Relaxed point defects in AgAu2O15Sc6Ga3 (Cmc21)

Each is one defect in a periodic cell, named by the atoms that it adds and removes. Nearby atoms may have rearranged, and its site needn't be the most stable one. Unless it was free, the lattice is the bulk crystal's, which may come from another functional.

O in place of one Au atom (Ag6Au11Ga18O91Sc36, charge -1), loosely relaxed in r2SCAN:
162
Lattice="-9.7895 0 0 -4.8947 -8.4784 0 0 0 23.925" pbc="T T T"
Ag -4.861 -8.323 0
Au -6.628 -5.686 0.018
Au -11.412 -2.86 0
Au -8.17 -2.849 0.003
Ag -4.911 -2.694 0.015
Au -3.271 -0.038 0.022
O -6.495 -5.673 2.045
O -11.364 -2.847 2.032
O -8.22 -2.849 2.038
O -6.476 -0.03 2.023
O -4.897 -8.409 2.092
O -3.328 -5.681 2.142
O -9.792 -5.572 2.086
O -4.902 -2.749 2.099
O -3.328 -0.028 2.051
Sc -11.458 -6.556 2.905
Sc -6.517 -3.753 2.945
Sc -3.28 -3.807 2.914
Sc -8.173 -0.923 2.941
Sc -8.18 -6.581 2.963
Sc -1.624 -0.926 2.958
Sc -4.848 -6.573 3.177
Sc -9.796 -3.779 3.226
Sc -4.897 -0.953 3.24
O -12.95 -7.608 4.066
O -6.633 -7.579 4.056
O -9.799 -7.446 4.052
O -11.495 -4.731 4.068
O -8.071 -4.74 4.061
O -4.929 -4.596 4.066
O -6.634 -1.922 4.059
O -3.168 -1.92 4.057
O -9.79 -1.793 4.058
O -4.89 -6.594 5.767
O -9.785 -3.767 5.782
O -4.901 -0.949 5.763
Ga -13.049 -7.535 5.987
Ga -9.792 -7.537 5.976
Ga -6.528 -7.529 5.974
Ga -11.423 -4.703 5.992
Ga -8.155 -4.705 5.996
Ga -4.9 -4.709 5.988
Ga -9.789 -1.885 5.991
Ga -6.534 -1.881 5.994
Ga -3.26 -1.882 5.981
O -11.419 -6.588 6.161
O -8.165 -6.587 6.152
O -6.528 -3.761 6.172
O -3.271 -3.765 6.154
O -8.166 -0.941 6.174
O -1.625 -0.937 6.163
O -9.788 -7.65 7.933
O -13.131 -7.477 7.939
O -6.45 -7.471 7.932
O -4.896 -4.819 7.94
O -8.236 -4.653 7.948
O -11.345 -4.646 7.941
O -9.792 -1.997 7.945
O -6.447 -1.822 7.946
O -3.344 -1.824 7.935
Sc -11.405 -6.584 8.808
Sc -8.171 -6.584 8.817
Sc -6.511 -3.757 8.821
Sc -3.277 -3.754 8.818
Sc -8.171 -0.93 8.816
Sc -1.618 -0.929 8.807
Sc -4.894 -6.605 9.1
Sc -9.789 -3.779 9.109
Sc -4.891 -0.952 9.104
O -11.481 -8.44 9.932
O -8.094 -8.441 9.937
O -9.794 -5.722 9.878
O -12.991 -5.615 9.929
O -6.585 -5.618 9.939
O -4.896 -2.891 9.884
O -8.097 -2.787 9.938
O -1.694 -2.787 9.935
O -9.795 -0.065 9.877
Au -11.421 -8.452 11.959
Au -8.141 -8.455 11.967
Ag -9.796 -5.771 11.959
Au -13.036 -5.629 11.954
Au -6.518 -5.629 11.967
Ag -4.898 -2.939 11.968
Au -8.141 -2.802 11.965
Au -1.63 -2.796 11.961
Ag -9.807 -0.112 11.96
O -11.36 -8.464 13.992
O -8.199 -8.459 14.002
O -9.791 -5.729 14.045
O -6.461 -5.64 14.002
O -3.314 -5.628 13.986
O -11.365 -2.807 13.995
O -8.203 -2.803 13.999
O -9.795 -0.073 14.049
O -4.892 -2.906 14.059
Sc -13.064 -7.552 14.884
Sc -6.511 -7.556 14.945
Sc -11.411 -4.728 14.902
Sc -8.163 -4.731 14.902
Sc -6.508 -1.906 14.928
Sc -3.273 -1.903 14.927
Sc -9.788 -7.532 15.187
Sc -4.89 -4.709 15.2
Sc -9.79 -1.877 15.186
O -4.863 -6.683 16.008
O -11.521 -6.565 16
O -8.076 -6.554 15.995
O -9.787 -3.862 15.992
O -6.614 -3.75 16.01
O -3.163 -3.751 16.007
O -4.892 -1.024 15.993
O -8.067 -0.894 15.996
O -1.713 -0.922 15.996
O -9.785 -7.537 17.695
O -4.884 -4.715 17.721
O -9.788 -1.879 17.695
Ga -11.42 -6.602 17.937
Ga -9.78 -3.767 17.928
Ga -8.145 -0.957 17.935
O -6.516 -7.544 17.997
Ga -8.148 -6.604 17.952
Ga -4.896 -6.598 17.965
Ga -6.518 -3.778 17.973
Ga -3.255 -3.77 17.966
O -6.511 -1.895 18.031
O -3.263 -1.888 18.025
Ga -4.889 -0.943 17.953
Ga -1.634 -0.945 17.963
O -13.054 -7.547 18.122
O -11.408 -4.718 18.087
O -8.155 -4.719 18.073
O -11.327 -6.657 19.877
O -8.212 -6.68 19.877
O -4.92 -6.501 19.913
O -6.433 -3.829 19.905
O -3.328 -3.807 19.901
O -9.773 -3.647 19.865
O -8.213 -1.039 19.869
O -1.571 -0.984 19.894
O -4.886 -0.849 19.883
Sc -13.061 -7.588 20.728
Sc -11.364 -4.696 20.744
Sc -8.15 -4.728 20.775
Sc -6.496 -1.918 20.827
Sc -3.28 -1.9 20.833
Sc -6.515 -7.544 20.881
Sc -9.793 -7.523 21.058
Sc -9.781 -1.877 21.051
Sc -4.858 -4.737 21.16
O -14.653 -8.435 21.828
O -12.812 -5.77 21.835
O -9.77 -5.585 21.81
O -6.679 -5.697 21.905
O -8.106 -2.865 21.893
O -1.667 -2.871 21.89
O -4.888 -2.739 21.85
O -6.581 -0.05 21.88
O -3.22 -0.041 21.913
O -4.069 -5.521 22.863
Ag -9.718 -5.518 23.911
Au -6.541 -0.027 23.915

O in place of one Au atom (Ag6Au11Ga18O91Sc36, charge -3), loosely relaxed in r2SCAN:
162
Lattice="-9.7895 0 0 -4.8947 -8.4784 0 0 0 23.925" pbc="T T T"
Ag -12.755 -5.901 0.03
Au -6.765 -5.751 0.046
Ag -4.958 -2.5 0.016
O -11.42 -2.888 2.036
O -8.261 -2.884 2.042
O -4.943 -8.427 2.123
O -6.536 -5.695 2.092
O -9.858 -5.592 2.125
O -3.378 -0.064 2.054
O -6.506 -0.041 2.051
O -3.34 -5.714 2.159
O -4.949 -2.751 2.183
Sc -8.213 -6.605 2.905
Sc -3.332 -3.793 2.945
Sc -8.244 -0.934 2.889
Sc -1.645 -0.935 2.901
Sc -11.471 -6.598 2.972
Sc -6.559 -3.772 2.962
Sc -4.928 -6.652 3.16
Sc -9.84 -3.8 3.219
Sc -4.939 -0.979 3.254
O -12.995 -7.632 4.092
O -6.692 -7.604 4.076
O -9.824 -7.458 4.086
O -8.123 -4.767 4.082
O -11.552 -4.746 4.098
O -4.957 -4.637 4.088
O -6.7 -1.936 4.085
O -3.191 -1.944 4.085
O -9.837 -1.824 4.069
O -4.946 -6.625 5.805
O -9.838 -3.788 5.813
O -4.948 -0.97 5.782
Ga -13.102 -7.557 5.999
Ga -9.839 -7.557 5.995
Ga -6.584 -7.552 5.986
Ga -11.477 -4.72 6.008
Ga -8.208 -4.724 5.999
Ga -4.95 -4.741 5.996
Ga -9.841 -1.906 5.991
Ga -6.59 -1.9 5.996
Ga -3.305 -1.9 5.993
O -11.468 -6.607 6.188
O -8.214 -6.605 6.212
O -6.576 -3.784 6.194
O -3.325 -3.784 6.202
O -8.222 -0.961 6.218
O -1.672 -0.956 6.203
O -9.838 -7.677 7.952
O -13.174 -7.493 7.959
O -6.488 -7.495 7.953
O -4.942 -4.848 7.956
O -11.384 -4.671 7.96
O -8.283 -4.666 7.962
O -9.837 -2.026 7.959
O -6.484 -1.844 7.953
O -3.391 -1.841 7.953
Sc -11.45 -6.607 8.833
Sc -8.211 -6.605 8.816
Sc -6.555 -3.78 8.828
Sc -3.32 -3.778 8.823
Sc -8.214 -0.954 8.817
Sc -1.659 -0.952 8.821
Sc -4.937 -6.627 9.128
Sc -9.83 -3.799 9.134
Sc -4.935 -0.974 9.131
O -11.527 -8.466 9.946
O -8.136 -8.459 9.94
O -9.832 -5.747 9.892
O -13.033 -5.633 9.944
O -6.631 -5.638 9.945
O -4.938 -2.918 9.892
O -8.134 -2.805 9.943
O -1.739 -2.81 9.945
O -9.833 -0.093 9.889
Au -8.12 -8.451 11.974
Ag -9.871 -5.776 11.982
Au -6.523 -5.689 11.977
Au -13.016 -5.627 11.978
Ag -4.976 -2.956 11.98
Au -11.423 -2.863 11.976
Au -8.119 -2.8 11.976
Ag -0.08 -0.121 11.977
Au -6.53 -0.036 11.979
O -8.111 -8.429 13.999
O -6.415 -5.725 13.998
O -13.008 -5.596 14.002
O -11.316 -2.902 13.998
O -8.111 -2.775 14
O -6.424 -0.073 14
O -9.828 -5.717 14.061
O -4.936 -2.9 14.056
O -0.037 -0.065 14.055
Sc -13.034 -7.567 14.8
Sc -8.127 -4.747 14.802
Sc -3.242 -1.927 14.795
Sc -9.75 -7.549 15.132
Sc -9.754 -1.897 15.13
Sc -6.464 -7.571 15.181
Sc -11.375 -4.741 15.185
Sc -4.859 -4.725 15.153
Sc -6.478 -1.935 15.179
O -11.502 -6.694 15.977
O -4.742 -6.658 15.998
O -8.102 -6.505 15.972
O -6.597 -3.877 16.001
O -9.636 -3.835 15.983
O -3.227 -3.679 15.995
O -4.748 -1.021 15.968
O -1.707 -1.046 15.982
O -8.115 -0.854 15.981
O -9.738 -7.556 17.646
O -6.467 -7.567 17.69
O -11.375 -4.732 17.69
O -4.852 -4.729 17.733
O -9.748 -1.901 17.708
O -6.479 -1.924 17.691
Ga -11.379 -6.632 17.922
Ga -8.112 -6.628 17.929
Ga -9.74 -3.782 17.943
Ga -8.117 -0.967 17.938
Ga -4.852 -0.955 17.916
Ga -1.59 -0.974 17.942
Ga -4.859 -6.598 18.004
Ga -6.475 -3.805 18
Ga -3.228 -3.802 17.986
O -13.026 -7.561 18.161
O -8.116 -4.744 18.152
O -3.228 -1.911 18.152
O -8.108 -6.769 19.814
O -11.219 -6.592 19.786
O -9.824 -3.709 19.837
O -8.099 -1.108 19.83
O -1.492 -0.919 19.84
O -4.963 -0.848 19.793
O -4.967 -6.539 19.905
O -3.198 -3.895 19.882
O -6.406 -3.756 19.902
Sc -13.048 -7.559 20.711
Sc -8.107 -4.768 20.674
Sc -3.246 -1.917 20.653
Sc -11.36 -4.758 20.928
Sc -6.465 -1.913 20.948
Sc -6.435 -7.587 21.023
Sc -9.736 -7.544 20.96
Sc -9.736 -1.86 21.023
Sc -4.818 -4.73 21.407
O -4.774 -2.615 21.742
O -12.808 -5.863 21.771
O -9.685 -5.646 21.796
O -9.665 -0.002 21.806
O -11.411 -8.477 21.883
O -6.736 -5.738 21.897
O -8.11 -2.918 21.892
O -1.642 -2.825 21.882
O -3.223 -0.098 21.871
O -4.759 -4.688 23.338
Au -11.382 -8.472 23.922
Ag -9.694 -5.622 23.915
Au -11.442 -2.872 23.913
Au -8.166 -2.913 23.922
Au -3.304 -0.055 23.915

O in place of one Au atom (Ag6Au11Ga18O91Sc36, charge -2, atomic moments summing to 0.9 μB), loosely relaxed in r2SCAN:
162
Lattice="-9.7895 0 0 -4.8947 -8.4784 0 0 0 23.925" pbc="T T T"
Au -6.746 -5.74 0.025
Ag -4.923 -2.537 0.004
Au -6.485 0 0.001
Au -3.311 -0.043 -0.002
O -11.411 -2.887 2.028
O -8.254 -2.884 2.033
O -3.37 -0.053 2.044
O -6.5 -0.036 2.04
O -4.937 -8.429 2.111
O -6.542 -5.699 2.066
O -3.32 -5.723 2.103
O -9.849 -5.599 2.115
O -4.945 -2.756 2.134
Sc -8.211 -6.606 2.934
Sc -3.324 -3.798 2.933
Sc -8.238 -0.936 2.891
Sc -1.637 -0.936 2.904
Sc -11.46 -6.6 2.989
Sc -6.555 -3.774 2.961
Sc -4.922 -6.654 3.147
Sc -9.834 -3.8 3.224
Sc -4.932 -0.983 3.253
O -12.996 -7.626 4.076
O -6.677 -7.602 4.062
O -9.819 -7.469 4.078
O -8.116 -4.766 4.071
O -11.553 -4.748 4.082
O -4.942 -4.641 4.062
O -3.197 -1.951 4.065
O -6.682 -1.939 4.068
O -9.83 -1.825 4.057
O -4.94 -6.625 5.788
O -9.834 -3.793 5.791
O -4.94 -0.974 5.769
Ga -13.098 -7.557 5.997
Ga -9.834 -7.563 6
Ga -6.577 -7.553 5.985
Ga -11.472 -4.723 6.006
Ga -8.201 -4.726 6
Ga -4.942 -4.742 5.987
Ga -9.835 -1.909 5.99
Ga -6.584 -1.902 5.994
Ga -3.297 -1.904 5.989
O -11.462 -6.61 6.157
O -8.209 -6.608 6.183
O -6.567 -3.787 6.164
O -3.319 -3.787 6.178
O -8.214 -0.962 6.19
O -1.667 -0.959 6.173
O -9.833 -7.674 7.949
O -6.486 -7.5 7.946
O -4.937 -4.846 7.948
O -6.483 -1.849 7.946
O -3.381 -1.845 7.947
O -13.163 -7.496 7.952
O -11.382 -4.676 7.953
O -8.273 -4.67 7.955
O -9.832 -2.024 7.951
Sc -11.444 -6.609 8.844
Sc -8.205 -6.607 8.826
Sc -6.548 -3.782 8.835
Sc -3.315 -3.781 8.828
Sc -8.208 -0.956 8.823
Sc -1.654 -0.955 8.829
Sc -4.931 -6.629 9.118
Sc -9.824 -3.801 9.127
Sc -4.929 -0.977 9.123
O -11.519 -8.47 9.947
O -8.133 -8.463 9.942
O -9.826 -5.745 9.893
O -13.03 -5.637 9.946
O -6.623 -5.642 9.947
O -4.932 -2.918 9.892
O -8.132 -2.809 9.944
O -1.731 -2.814 9.946
O -9.827 -0.091 9.888
Au -8.123 -8.451 11.977
Ag -9.869 -5.773 11.983
Au -6.525 -5.683 11.979
Au -13.021 -5.622 11.98
Ag -4.975 -2.953 11.981
Au -11.423 -2.856 11.977
Au -8.123 -2.795 11.977
Ag -0.079 -0.117 11.978
Au -6.532 -0.032 11.98
O -8.118 -8.427 14.004
O -6.424 -5.721 14.004
O -13.016 -5.596 14.006
O -11.325 -2.897 14.003
O -8.119 -2.774 14.004
O -6.433 -0.069 14.005
O -9.832 -5.713 14.065
O -4.94 -2.896 14.061
O -0.043 -0.061 14.06
Sc -13.04 -7.564 14.804
Sc -8.134 -4.744 14.806
Sc -3.249 -1.923 14.801
Sc -9.757 -7.547 15.123
Sc -4.865 -4.722 15.147
Sc -9.761 -1.894 15.12
Sc -6.473 -7.568 15.172
Sc -11.382 -4.74 15.17
Sc -6.484 -1.93 15.167
O -11.505 -6.69 15.989
O -4.752 -6.657 16.006
O -8.112 -6.505 15.985
O -6.604 -3.871 16.009
O -9.648 -3.832 15.993
O -3.23 -3.68 16.005
O -4.758 -1.016 15.981
O -1.712 -1.042 15.994
O -8.122 -0.855 15.989
O -9.746 -7.556 17.692
O -6.474 -7.563 17.722
O -11.383 -4.731 17.728
O -9.756 -1.897 17.739
O -6.484 -1.919 17.722
O -4.857 -4.726 17.75
Ga -11.387 -6.628 17.927
Ga -8.116 -6.623 17.933
Ga -9.748 -3.779 17.941
Ga -8.123 -0.966 17.935
Ga -4.857 -0.957 17.923
Ga -1.598 -0.97 17.946
Ga -4.863 -6.597 17.993
Ga -6.481 -3.8 17.991
Ga -3.233 -3.8 17.982
O -13.033 -7.561 18.184
O -8.121 -4.737 18.182
O -3.233 -1.913 18.178
O -8.113 -6.756 19.835
O -11.245 -6.583 19.812
O -9.835 -3.708 19.849
O -8.106 -1.103 19.843
O -4.962 -0.866 19.823
O -4.964 -6.517 19.913
O -3.23 -3.898 19.902
O -6.394 -3.759 19.91
O -1.513 -0.917 19.86
Sc -13.054 -7.57 20.698
Sc -8.119 -4.755 20.666
Sc -3.252 -1.912 20.669
Sc -11.358 -4.745 20.929
Sc -6.445 -7.581 21.023
Sc -9.746 -7.538 20.964
Sc -9.748 -1.858 21.027
Sc -6.48 -1.912 20.952
Sc -4.818 -4.733 21.32
O -14.567 -8.468 21.798
O -12.847 -5.844 21.8
O -9.692 -5.638 21.81
O -4.797 -2.659 21.792
O -11.421 -8.474 21.891
O -6.693 -5.698 21.895
O -8.117 -2.914 21.893
O -1.655 -2.823 21.888
O -3.232 -0.089 21.888
O -4.67 -4.75 23.398
Ag -12.797 -5.99 23.917
Ag -9.704 -5.584 23.921
Au -11.431 -2.866 23.915
Au -8.168 -2.908 23.921

Ag in place of one O atom (Ag7Au12Ga18O89Sc36, charge +1), loosely relaxed in r2SCAN:
162
Lattice="-9.7895 0 0 -4.8947 -8.4784 0 0 0 23.925" pbc="T T T"
Ag -4.876 -8.36 0
Au -13.049 -5.675 -0.001
Au -6.521 -5.673 0.005
Ag -9.78 -5.527 0.002
Au -11.417 -2.85 0.004
Au -8.151 -2.845 0.007
Ag -4.889 -2.707 -0.001
Au -6.533 -0.028 0.005
Au -3.256 -0.023 0.003
O -6.43 -5.662 2.043
O -3.299 -5.671 2.038
O -11.328 -2.851 2.043
O -8.191 -2.843 2.048
O -6.441 -0.024 2.045
O -3.299 -0.019 2.042
O -4.853 -8.385 2.096
O -9.761 -5.554 2.097
O -4.868 -2.736 2.098
Sc -11.385 -6.571 2.909
Sc -8.133 -6.566 2.909
Sc -6.485 -3.742 2.935
Sc -3.246 -3.749 2.919
Sc -8.136 -0.919 2.938
Sc -1.585 -0.917 2.902
Sc -4.858 -6.587 3.224
Sc -9.761 -3.766 3.231
Sc -4.871 -0.945 3.223
O -6.594 -7.568 4.037
O -9.764 -7.417 4.03
O -3.119 -1.919 4.036
O -12.912 -7.554 4.068
O -11.509 -4.755 4.066
O -8.023 -4.735 4.053
O -4.857 -4.597 4.066
O -6.613 -1.924 4.069
O -9.762 -1.771 4.052
O -9.771 -3.767 5.749
O -4.867 -0.94 5.704
O -4.866 -6.584 5.76
Ga -9.733 -7.538 5.928
Ga -3.225 -1.854 5.939
Ga -13.025 -7.509 5.996
Ga -6.501 -7.518 5.954
Ga -11.401 -4.697 5.985
Ga -8.116 -4.689 5.969
Ga -4.856 -4.709 5.999
Ga -9.753 -1.868 5.965
Ga -6.499 -1.866 5.999
O -8.125 -6.575 6.142
O -11.367 -6.594 6.224
O -6.468 -3.761 6.204
O -3.24 -3.739 6.208
O -8.132 -0.9 6.191
O -1.595 -0.916 6.171
O -9.706 -7.693 7.881
O -6.422 -7.453 7.924
O -8.221 -4.638 7.909
O -9.752 -2.008 7.905
O -6.407 -1.804 7.936
O -3.34 -1.777 7.891
O -13.118 -7.403 7.996
O -4.808 -4.854 8.002
O -11.353 -4.668 7.97
Sc -11.274 -6.676 8.621
Sc -3.262 -3.626 8.688
Sc -8.13 -6.576 8.786
Sc -6.48 -3.747 8.808
Sc -8.137 -0.922 8.827
Sc -1.583 -0.916 8.756
Sc -4.956 -6.646 9.142
Sc -9.735 -3.755 9.071
Sc -4.864 -0.946 9.161
O -9.752 -5.735 9.846
O -4.845 -2.887 9.849
O -11.434 -8.409 9.892
O -8.05 -8.442 9.914
O -6.65 -5.586 9.921
O -8.061 -2.779 9.918
O -1.668 -2.736 9.891
O -9.794 -0.126 9.85
Ag -11.689 -5.159 11.025
Au -4.062 -6.086 11.747
Au -11.417 -8.388 11.939
Au -1.646 -2.636 11.948
Au -3.234 -0.044 11.946
Ag -9.383 -5.988 12.011
Au -6.666 -5.547 11.967
Ag -4.814 -3.012 11.953
Au -8.143 -2.796 11.956
Ag -9.831 -0.2 11.952
O -8.239 -8.476 13.971
O -11.403 -8.439 13.967
O -6.545 -5.616 13.986
O -4.915 -2.899 14.035
O -8.246 -2.813 13.98
O -1.615 -2.776 13.966
O -9.826 -0.072 14.034
O -9.81 -5.723 14.055
O -3.373 -5.637 14.063
Sc -6.552 -7.553 14.915
Sc -13.101 -7.516 14.916
Sc -11.479 -4.744 14.871
Sc -6.545 -1.898 14.889
Sc -3.316 -1.9 14.937
Sc -8.214 -4.714 14.979
Sc -9.829 -7.528 15.194
Sc -4.895 -4.712 15.18
Sc -9.82 -1.868 15.2
O -4.964 -6.697 16.013
O -11.521 -6.559 16.011
O -8.095 -6.581 16.01
O -9.849 -3.843 15.999
O -6.641 -3.712 16.006
O -3.186 -3.72 16.011
O -4.937 -1.027 16
O -8.087 -0.916 15.996
O -1.752 -0.899 16.009
O -9.813 -7.535 17.725
O -4.912 -4.707 17.711
O -9.812 -1.875 17.713
Ga -9.816 -3.764 17.945
Ga -6.552 -3.772 17.945
Ga -8.172 -0.942 17.941
Ga -11.449 -6.599 17.958
Ga -8.18 -6.601 17.962
Ga -4.921 -6.594 17.953
O -8.189 -4.716 18.037
Ga -3.278 -3.771 17.955
Ga -4.917 -0.94 17.951
Ga -1.66 -0.946 17.958
O -13.082 -7.538 18.058
O -6.549 -7.543 18.124
O -11.438 -4.716 18.114
O -6.541 -1.887 18.113
O -3.292 -1.886 18.075
O -11.381 -6.657 19.902
O -8.26 -6.631 19.904
O -4.908 -6.486 19.897
O -6.491 -3.834 19.893
O -3.362 -3.813 19.899
O -9.799 -3.66 19.894
O -8.258 -0.985 19.892
O -1.589 -1.006 19.903
O -4.909 -0.831 19.901
Sc -13.094 -7.545 20.814
Sc -6.538 -7.544 20.778
Sc -11.432 -4.717 20.778
Sc -8.2 -4.715 20.825
Sc -6.54 -1.891 20.77
Sc -3.305 -1.89 20.813
Sc -9.818 -7.521 21.061
Sc -4.922 -4.694 21.053
Sc -9.814 -1.868 21.054
O -4.925 -8.413 21.845
O -9.823 -5.586 21.849
O -4.928 -2.761 21.842
O -13.019 -5.674 21.902
O -6.602 -5.687 21.908
O -1.708 -2.862 21.906
O -8.123 -2.846 21.907
O -6.607 -0.037 21.907
O -3.228 -0.022 21.905

Ag in place of one O atom (Ag7Au12Ga18O89Sc36, charge +3), loosely relaxed in r2SCAN:
162
Lattice="-9.7895 0 0 -4.8947 -8.4784 0 0 0 23.925" pbc="T T T"
O -6.468 -5.665 2.032
O -3.328 -5.677 2.026
O -11.36 -2.859 2.033
O -8.224 -2.853 2.035
O -6.476 -0.032 2.037
O -3.329 -0.025 2.03
O -4.887 -8.401 2.085
O -9.795 -5.563 2.089
O -4.906 -2.748 2.094
Sc -11.417 -6.58 2.896
Sc -8.169 -6.572 2.897
Sc -6.524 -3.75 2.926
Sc -3.28 -3.754 2.901
Sc -8.172 -0.932 2.922
Sc -1.619 -0.927 2.891
Sc -4.894 -6.597 3.182
Sc -9.792 -3.775 3.205
Sc -4.906 -0.953 3.197
O -6.622 -7.573 4.028
O -9.797 -7.426 4.025
O -3.154 -1.926 4.03
O -12.952 -7.565 4.063
O -11.543 -4.76 4.067
O -8.059 -4.739 4.063
O -4.891 -4.61 4.068
O -6.653 -1.935 4.074
O -9.791 -1.786 4.059
O -4.907 -0.946 5.716
O -4.904 -6.595 5.807
O -9.809 -3.779 5.801
Ga -9.761 -7.547 5.911
Ga -6.541 -7.528 5.93
Ga -3.26 -1.847 5.918
Ga -13.062 -7.524 5.969
Ga -11.442 -4.707 5.969
Ga -8.155 -4.704 5.976
Ga -4.895 -4.715 5.977
Ga -9.794 -1.882 5.965
Ga -6.537 -1.874 5.989
O -11.401 -6.609 6.237
O -8.156 -6.586 6.159
O -3.279 -3.734 6.236
O -8.174 -0.911 6.242
O -1.628 -0.92 6.19
O -6.508 -3.77 6.259
O -9.727 -7.708 7.89
O -6.474 -7.466 7.941
O -8.269 -4.666 7.948
O -9.809 -2.022 7.933
O -3.389 -1.75 7.891
O -13.159 -7.405 8.009
O -4.838 -4.87 8.017
O -11.41 -4.688 7.987
O -6.437 -1.799 7.957
Sc -11.298 -6.688 8.558
Sc -3.304 -3.606 8.609
Sc -8.185 -6.588 8.814
Sc -6.518 -3.749 8.775
Sc -8.184 -0.937 8.787
Sc -1.634 -0.937 8.77
Sc -5.027 -6.683 9.071
Sc -9.795 -3.773 9.085
Sc -4.908 -0.954 9.172
O -11.494 -8.364 9.903
O -8.095 -8.448 9.934
O -9.861 -5.754 9.88
O -6.636 -5.6 9.927
O -4.863 -2.912 9.861
O -8.097 -2.791 9.923
O -1.756 -2.798 9.897
O -9.833 -0.121 9.86
Ag -11.771 -5.333 11.265
Au -11.517 -8.267 11.933
Au -6.61 -5.52 11.942
Ag -4.79 -2.96 11.947
Au -1.724 -2.724 11.934
Ag -9.852 -0.382 11.948
Ag -9.301 -5.911 12.007
Au -8.129 -2.851 11.952
Au -3.253 -0.064 11.956
Au -4.114 -6.375 12.175
O -11.442 -8.378 13.947
O -1.639 -2.758 13.942
O -9.704 -5.674 14.044
O -3.288 -5.697 14.033
O -6.53 -5.573 13.955
O -8.206 -2.87 13.96
O -4.822 -2.869 14.017
O -3.319 -0.051 13.965
O -9.731 -0.04 14.016
Sc -6.516 -7.554 14.837
Sc -11.401 -4.721 14.828
Sc -6.508 -1.892 14.804
Sc -9.787 -7.519 15.106
Sc -4.874 -4.687 15.138
Sc -9.783 -1.867 15.103
Sc -3.283 -1.895 15.147
Sc -13.056 -7.54 15.197
Sc -8.172 -4.714 15.182
O -8.052 -6.67 15.98
O -5.005 -6.635 15.98
O -11.399 -6.494 15.992
O -9.886 -3.787 15.978
O -3.149 -3.824 15.986
O -6.52 -3.656 15.976
O -8.052 -1.021 15.975
O -4.997 -0.971 15.967
O -1.631 -0.851 15.974
O -13.053 -7.537 17.697
O -8.161 -4.712 17.696
O -3.27 -1.882 17.715
O -9.781 -7.531 17.781
O -4.888 -4.702 17.754
O -9.786 -1.872 17.777
Ga -11.416 -6.596 17.949
Ga -8.151 -6.596 17.946
Ga -4.892 -6.588 17.942
Ga -9.785 -3.757 17.941
Ga -6.527 -3.769 17.937
Ga -3.255 -3.766 17.947
Ga -8.151 -0.944 17.941
Ga -4.893 -0.934 17.937
Ga -1.634 -0.946 17.937
O -6.517 -7.54 18.176
O -11.409 -4.71 18.177
O -6.516 -1.885 18.175
O -11.446 -6.704 19.869
O -8.233 -6.533 19.87
O -4.798 -6.53 19.865
O -6.549 -3.88 19.863
O -9.691 -3.706 19.867
O -3.342 -3.711 19.869
O -1.657 -1.052 19.867
O -8.233 -0.88 19.867
O -4.801 -0.879 19.87
Sc -6.516 -7.542 20.681
Sc -11.409 -4.714 20.684
Sc -6.515 -1.888 20.681
Sc -13.07 -7.54 20.993
Sc -9.794 -7.518 20.967
Sc -8.175 -4.712 20.993
Sc -4.901 -4.691 20.968
Sc -9.795 -1.864 20.963
Sc -3.282 -1.886 20.991
O -4.964 -8.444 21.825
O -9.859 -5.618 21.828
O -4.965 -2.793 21.829
O -8.104 -8.433 21.891
O -6.524 -5.714 21.89
O -12.999 -5.607 21.888
O -11.419 -2.888 21.89
O -8.105 -2.78 21.891
O -6.525 -0.061 21.893
Au -8.156 -8.47 23.915
Ag -4.943 -8.398 23.909
Au -6.501 -5.682 23.915
Ag -9.845 -5.566 23.912
Au -3.263 -5.644 23.91
Au -11.391 -2.862 23.915
Au -8.159 -2.815 23.917
Ag -4.962 -2.749 23.915
Au -6.507 -0.04 23.919
